Relaxed surfaces of Ni3Zn22 (C2/m)

Miller indices refer to the conventional cell with roughly a = 13.2 Å, b = 7.3 Å, c = 7.6 Å, beta = 111.3°. A slab's termination, or an adsorbate's site, needn't be the most stable one. Unless it was free, the lattice is the bulk crystal's, which may come from another functional.

A (110) slab (6 Ni and 44 Zn atoms), relaxed in r2SCAN:
50
Lattice="7.5072 0 0 2.3388 7.1651 0 0 0 25.1187" pbc="T T F"
Zn 3.894 1.263 7.131
Zn 5.93 5.882 7.13
Zn 1.167 1.079 7.204
Zn 2.419 3.34 7.174
Zn 7.411 3.811 7.173
Zn 8.455 6.364 7.203
Ni 4.885 3.617 7.388
Zn 3.466 5.597 7.629
Zn 6.256 1.698 7.926
Zn 2.523 0.194 9.265
Zn 8.843 4.804 9.28
Ni 9.831 7.162 9.326
Zn 3.85 2.758 9.405
Zn 5.975 4.436 9.417
Zn 1.017 2.328 9.535
Zn 7.289 6.914 9.517
Zn 3.676 5.339 10.366
Zn 6.249 1.672 10.74
Zn 7.446 3.838 11.414
Zn 3.765 1.224 11.453
Zn 8.819 6.255 11.524
Zn 1.195 0.678 11.552
Zn 2.394 3.464 11.625
Ni 4.9 3.55 11.569
Zn 5.925 5.863 11.822
Zn 3.92 5.091 13.297
Ni 2.607 0.239 13.549
Zn 5.113 0.325 13.494
Zn 6.312 3.11 13.566
Zn 8.535 4.699 13.594
Zn 3.742 2.565 13.666
Zn 2.4 7.115 13.705
Zn 1.259 2.117 14.379
Zn 6.17 5.615 14.752
Zn 6.49 1.461 15.584
Zn 2.557 4.04 15.601
Zn 3.657 1.03 15.714
Zn 3.871 6.518 15.702
Ni 7.522 3.791 15.793
Zn 8.51 6.15 15.839
Zn 4.984 3.595 15.854
Zn 1.251 2.091 17.193
Zn 6.38 5.357 17.49
Ni 2.622 0.171 17.731
Zn 5.088 0.449 17.945
Zn 6.34 2.709 17.915
Zn 8.898 4.59 17.916
Zn 2.435 7.143 17.946
Zn 3.613 2.525 17.988
Zn 3.916 5.072 17.989

A (110) slab with Cl added as an adsorbate (1 Cl, 6 Ni and 44 Zn atoms), relaxed in r2SCAN with the first 25 atoms held:
51
Lattice="7.5072 0 0 2.3388 7.1651 0 0 0 25.1187" pbc="T T F"
Zn 3.894 1.263 5.881
Zn 2.419 3.34 5.924
Zn 7.411 3.811 5.923
Zn 5.93 5.882 5.88
Zn 1.167 1.079 5.954
Zn 8.455 6.364 5.953
Ni 4.885 3.617 6.138
Zn 3.466 5.597 6.379
Zn 6.256 1.698 6.676
Zn 2.523 0.194 8.015
Zn 8.843 4.804 8.03
Ni 9.831 7.162 8.076
Zn 3.85 2.758 8.155
Zn 5.975 4.436 8.167
Zn 1.017 2.328 8.285
Zn 7.289 6.914 8.267
Zn 3.676 5.339 9.116
Zn 6.249 1.672 9.49
Zn 3.765 1.224 10.203
Zn 7.446 3.838 10.164
Zn 1.195 0.678 10.302
Ni 4.9 3.55 10.319
Zn 8.819 6.255 10.274
Zn 2.394 3.464 10.375
Zn 5.925 5.863 10.572
Zn 3.887 5.095 11.995
Zn 5.118 0.327 12.229
Ni 2.605 0.23 12.281
Zn 6.302 3.034 12.297
Zn 8.57 4.715 12.342
Zn 3.744 2.563 12.421
Zn 2.397 7.107 12.472
Zn 1.239 2.151 12.949
Zn 6.184 5.53 13.33
Zn 3.679 0.972 14.415
Zn 6.526 1.437 14.371
Zn 2.546 3.983 14.388
Zn 3.908 6.435 14.399
Ni 7.525 3.761 14.489
Zn 5.003 3.577 14.599
Zn 8.491 6.106 14.591
Zn 1.268 2.021 15.747
Zn 6.337 5.402 16.011
Ni 2.608 0.162 16.438
Zn 2.442 7.108 16.626
Zn 5.075 0.427 16.667
Zn 3.598 2.498 16.684
Zn 6.297 2.681 16.72
Zn 8.93 4.57 16.715
Zn 3.933 5.046 16.713
Cl 7.535 3.739 18.434

A (110) slab with Cl added as an adsorbate (1 Cl, 6 Ni and 44 Zn atoms), relaxed in r2SCAN with the first 25 atoms held:
51
Lattice="7.5072 0 0 2.3388 7.1651 0 0 0 25.1187" pbc="T T F"
Zn 3.894 1.263 5.881
Zn 2.419 3.34 5.924
Zn 7.411 3.811 5.923
Zn 5.93 5.882 5.88
Zn 1.167 1.079 5.954
Zn 8.455 6.364 5.953
Ni 4.885 3.617 6.138
Zn 3.466 5.597 6.379
Zn 6.256 1.698 6.676
Zn 2.523 0.194 8.015
Zn 8.843 4.804 8.03
Ni 9.831 7.162 8.076
Zn 3.85 2.758 8.155
Zn 5.975 4.436 8.167
Zn 1.017 2.328 8.285
Zn 7.289 6.914 8.267
Zn 3.676 5.339 9.116
Zn 6.249 1.672 9.49
Zn 3.765 1.224 10.203
Zn 7.446 3.838 10.164
Zn 1.195 0.678 10.302
Ni 4.9 3.55 10.319
Zn 8.819 6.255 10.274
Zn 2.394 3.464 10.375
Zn 5.925 5.863 10.572
Zn 3.895 5.101 11.994
Ni 2.598 0.246 12.284
Zn 5.116 0.339 12.27
Zn 6.291 3.066 12.307
Zn 8.496 4.741 12.313
Zn 3.739 2.571 12.396
Zn 2.399 7.124 12.488
Zn 1.217 2.168 12.963
Zn 6.18 5.579 13.399
Zn 2.531 4.063 14.234
Zn 3.603 1.049 14.41
Zn 6.47 1.479 14.396
Zn 3.946 6.375 14.39
Zn 4.94 3.604 14.543
Ni 7.502 3.801 14.514
Zn 8.494 6.162 14.56
Zn 1.146 2.008 15.751
Zn 6.404 5.482 16.129
Ni 2.585 0.203 16.425
Zn 2.489 6.954 16.527
Zn 5.024 0.526 16.58
Zn 3.401 2.6 16.582
Zn 6.31 3.077 16.646
Zn 8.937 4.526 16.563
Zn 4.028 5.002 16.782
Cl 6.261 1.555 18.407

A (110) slab with OH added as an adsorbate (1 H, 6 Ni, 1 O and 44 Zn atoms), relaxed in r2SCAN with the first 25 atoms held:
52
Lattice="7.5072 0 0 2.3388 7.1651 0 0 0 25.1187" pbc="T T F"
Zn 3.894 1.263 5.881
Zn 2.419 3.34 5.924
Zn 7.411 3.811 5.923
Zn 5.93 5.882 5.88
Zn 1.167 1.079 5.954
Zn 8.455 6.364 5.953
Ni 4.885 3.617 6.138
Zn 3.466 5.597 6.379
Zn 6.256 1.698 6.676
Zn 2.523 0.194 8.015
Zn 8.843 4.804 8.03
Ni 9.831 7.162 8.076
Zn 3.85 2.758 8.155
Zn 5.975 4.436 8.167
Zn 1.017 2.328 8.285
Zn 7.289 6.914 8.267
Zn 3.676 5.339 9.116
Zn 6.249 1.672 9.49
Zn 3.765 1.224 10.203
Zn 7.446 3.838 10.164
Zn 1.195 0.678 10.302
Ni 4.9 3.55 10.319
Zn 8.819 6.255 10.274
Zn 2.394 3.464 10.375
Zn 5.925 5.863 10.572
Zn 3.923 5.082 12.033
Zn 5.11 0.305 12.244
Ni 2.61 0.223 12.295
Zn 6.275 3.135 12.315
Zn 8.534 4.76 12.342
Zn 3.764 2.556 12.408
Zn 2.396 7.085 12.455
Zn 1.223 2.172 12.855
Zn 6.17 5.58 13.473
Zn 6.52 1.436 14.291
Zn 2.562 3.989 14.312
Zn 3.67 1.021 14.423
Ni 7.539 3.752 14.449
Zn 3.863 6.486 14.416
Zn 5.025 3.577 14.686
Zn 8.497 6.089 14.673
Zn 1.302 1.978 15.641
Zn 6.401 5.332 16.211
Ni 2.629 0.143 16.439
Zn 5.059 0.439 16.678
Zn 3.586 2.516 16.697
Zn 6.396 2.538 16.715
Zn 1.537 4.432 16.714
Zn 3.937 5.075 16.723
Zn 2.435 7.137 16.652
O 7.361 3.994 17.736
H 7.242 4.164 18.677

A (010) slab with Cl added as an adsorbate (1 Cl, 9 Ni and 66 Zn atoms), relaxed in r2SCAN with the first 43 atoms held:
76
Lattice="7.5072 0 0 -2.8296 12.2908 0 0 0 24.277" pbc="T T F"
Zn 3.754 0 5.927
Zn 1.194 4.205 6.044
Zn 3.483 8.086 6.044
Zn 6.222 0.086 6.084
Zn 6.098 3.972 6.121
Zn -1.42 8.319 6.121
Zn -1.544 12.204 6.084
Zn 3.656 4.073 6.766
Zn 1.021 8.218 6.766
Zn -0.011 2.068 6.864
Zn -0.183 6.081 6.931
Zn 4.86 6.21 6.931
Zn 4.688 10.223 6.864
Zn 2.474 1.947 7.01
Zn 2.204 10.343 7.01
Ni 4.951 1.962 7.131
Ni -0.274 10.328 7.131
Ni 2.339 6.145 7.236
Zn 3.754 0 8.503
Zn 1.29 4.313 8.618
Zn 3.388 7.978 8.618
Zn 6.277 0.624 8.745
Zn 6.097 3.606 8.712
Zn -1.419 8.685 8.712
Zn -1.6 11.667 8.745
Zn 3.883 2.415 9.348
Zn 3.6 5.436 9.26
Zn 1.077 6.854 9.26
Zn 0.794 9.876 9.348
Zn 1.023 1.927 9.456
Zn -1.415 6.145 9.514
Zn 3.654 10.364 9.456
Ni 0 0 10.889
Zn 2.573 0.402 10.889
Zn 6.148 2.066 10.889
Zn 2.422 3.784 10.889
Ni 4.95 4.208 10.889
Zn -0.033 4.381 10.889
Zn 4.71 7.91 10.889
Ni -0.272 8.083 10.889
Zn 2.256 8.507 10.889
Zn -1.471 10.225 10.889
Zn 2.104 11.888 10.889
Zn 0.997 1.948 12.209
Zn 6.04 6.173 12.176
Zn 1.137 6.649 12.325
Zn 3.663 10.321 12.306
Zn 3.932 2.411 12.39
Zn 0.779 9.892 12.395
Zn 3.592 5.377 12.54
Zn 6.24 0.561 12.992
Zn -1.616 11.695 13.022
Zn 6.102 3.709 13.115
Zn 3.397 7.917 13.114
Zn -1.406 8.68 13.053
Zn 0.915 12.273 13.256
Zn 1.3 4.16 13.424
Zn -0.272 6.06 14.483
Ni 2.335 6.18 14.514
Zn 2.454 1.899 14.584
Ni 4.94 1.963 14.625
Ni -0.292 10.334 14.64
Zn -0.025 2.074 14.688
Zn 2.183 10.349 14.788
Zn 0.969 8.205 14.89
Zn 4.682 10.267 14.916
Zn 3.557 4.041 14.989
Zn 4.813 6.184 15
Zn -1.461 8.305 15.613
Zn 6.223 0.144 15.678
Zn 5.943 3.907 15.745
Zn 3.444 8.143 15.665
Zn -1.563 12.261 15.672
Zn 3.732 0.031 15.834
Zn 1.382 5.001 16.222
Cl -0.116 4.098 17.65

A (010) slab with OH added as an adsorbate (1 H, 9 Ni, 1 O and 66 Zn atoms), relaxed in r2SCAN with the first 43 atoms held:
77
Lattice="7.5072 0 0 -2.8296 12.2908 0 0 0 24.277" pbc="T T F"
Zn 3.754 0 5.927
Zn 1.194 4.205 6.044
Zn 3.483 8.086 6.044
Zn 6.222 0.086 6.084
Zn 6.098 3.972 6.121
Zn -1.42 8.319 6.121
Zn -1.544 12.204 6.084
Zn 3.656 4.073 6.766
Zn 1.021 8.218 6.766
Zn -0.011 2.068 6.864
Zn -0.183 6.081 6.931
Zn 4.86 6.21 6.931
Zn 4.688 10.223 6.864
Zn 2.474 1.947 7.01
Zn 2.204 10.343 7.01
Ni 4.951 1.962 7.131
Ni -0.274 10.328 7.131
Ni 2.339 6.145 7.236
Zn 3.754 0 8.503
Zn 1.29 4.313 8.618
Zn 3.388 7.978 8.618
Zn 6.277 0.624 8.745
Zn 6.097 3.606 8.712
Zn -1.419 8.685 8.712
Zn -1.6 11.667 8.745
Zn 3.883 2.415 9.348
Zn 3.6 5.436 9.26
Zn 1.077 6.854 9.26
Zn 0.794 9.876 9.348
Zn 1.023 1.927 9.456
Zn -1.415 6.145 9.514
Zn 3.654 10.364 9.456
Ni 0 0 10.889
Zn 2.573 0.402 10.889
Zn 6.148 2.066 10.889
Zn 2.422 3.784 10.889
Ni 4.95 4.208 10.889
Zn -0.033 4.381 10.889
Zn 4.71 7.91 10.889
Ni -0.272 8.083 10.889
Zn 2.256 8.507 10.889
Zn -1.471 10.225 10.889
Zn 2.104 11.888 10.889
Zn 1.004 1.943 12.205
Zn 6.04 6.175 12.171
Zn 1.148 6.648 12.313
Zn 3.668 10.313 12.306
Zn 3.934 2.413 12.391
Zn 0.778 9.893 12.395
Zn 3.597 5.366 12.552
Zn 6.231 0.549 12.99
Zn -1.623 11.692 13.028
Zn 6.085 3.727 13.13
Zn 3.392 7.906 13.113
Zn -1.409 8.682 13.053
Zn 0.904 12.279 13.258
Zn 1.294 4.17 13.387
Zn -0.264 6.095 14.464
Ni 2.329 6.169 14.525
Zn 2.457 1.915 14.594
Ni 4.943 1.967 14.627
Ni -0.287 10.338 14.642
Zn -0.025 2.064 14.653
Zn 2.193 10.355 14.769
Zn 0.984 8.212 14.908
Zn 4.689 10.268 14.938
Zn 3.572 4.046 15.014
Zn 4.822 6.179 14.974
Zn -1.454 8.301 15.609
Zn 6.228 0.147 15.678
Zn 3.455 8.134 15.664
Zn -1.556 12.269 15.677
Zn 3.739 0.031 15.833
Zn 5.956 3.891 15.777
Zn 1.32 4.862 16.136
O -0.126 4.098 17.149
H 0.074 3.263 17.586

A (010) slab (9 Ni and 66 Zn atoms), relaxed in r2SCAN with the first 43 atoms held:
75
Lattice="7.5072 0 0 -2.8296 12.2908 0 0 0 24.277" pbc="T T F"
Zn 3.754 0 5.927
Zn 1.194 4.205 6.044
Zn 3.483 8.086 6.044
Zn 6.222 0.086 6.084
Zn 6.098 3.972 6.121
Zn -1.42 8.319 6.121
Zn -1.544 12.204 6.084
Zn 3.656 4.073 6.766
Zn 1.021 8.218 6.766
Zn -0.011 2.068 6.864
Zn -0.183 6.081 6.931
Zn 4.86 6.21 6.931
Zn 4.688 10.223 6.864
Zn 2.474 1.947 7.01
Zn 2.204 10.343 7.01
Ni 4.951 1.962 7.131
Ni -0.274 10.328 7.131
Ni 2.339 6.145 7.236
Zn 3.754 0 8.503
Zn 1.29 4.313 8.618
Zn 3.388 7.978 8.618
Zn 6.277 0.624 8.745
Zn 6.097 3.606 8.712
Zn -1.419 8.685 8.712
Zn -1.6 11.667 8.745
Zn 3.883 2.415 9.348
Zn 3.6 5.436 9.26
Zn 1.077 6.854 9.26
Zn 0.794 9.876 9.348
Zn 1.023 1.927 9.456
Zn -1.415 6.145 9.514
Zn 3.654 10.364 9.456
Ni 0 0 10.889
Zn 2.573 0.402 10.889
Zn 6.148 2.066 10.889
Zn 2.422 3.784 10.889
Ni 4.95 4.208 10.889
Zn -0.033 4.381 10.889
Zn 4.71 7.91 10.889
Ni -0.272 8.083 10.889
Zn 2.256 8.507 10.889
Zn -1.471 10.225 10.889
Zn 2.104 11.888 10.889
Zn -1.407 6.146 12.244
Zn 1.018 1.941 12.305
Zn 3.668 10.362 12.3
Zn 3.896 2.414 12.411
Zn 0.782 9.896 12.408
Zn 3.598 5.473 12.482
Zn 1.079 6.851 12.502
Zn 6.278 0.62 13.026
Zn -1.599 11.678 13.02
Zn 6.107 3.61 13.051
Zn 1.303 4.327 13.146
Zn -1.416 8.685 13.059
Zn 3.38 7.996 13.156
Zn 3.749 0.015 13.265
Ni 2.348 6.157 14.532
Ni 4.954 1.969 14.643
Ni -0.268 10.344 14.647
Zn 2.473 1.971 14.732
Zn 2.217 10.356 14.716
Zn -0.168 6.108 14.842
Zn 4.872 6.228 14.82
Zn -0.014 2.08 14.91
Zn 4.699 10.233 14.908
Zn 3.672 4.087 14.987
Zn 1.037 8.239 15.008
Zn 6.107 4.001 15.627
Zn -1.408 8.328 15.644
Zn 6.23 0.092 15.69
Zn 1.204 4.219 15.709
Zn 3.495 8.097 15.723
Zn -1.545 12.226 15.671
Zn 3.757 0.013 15.83
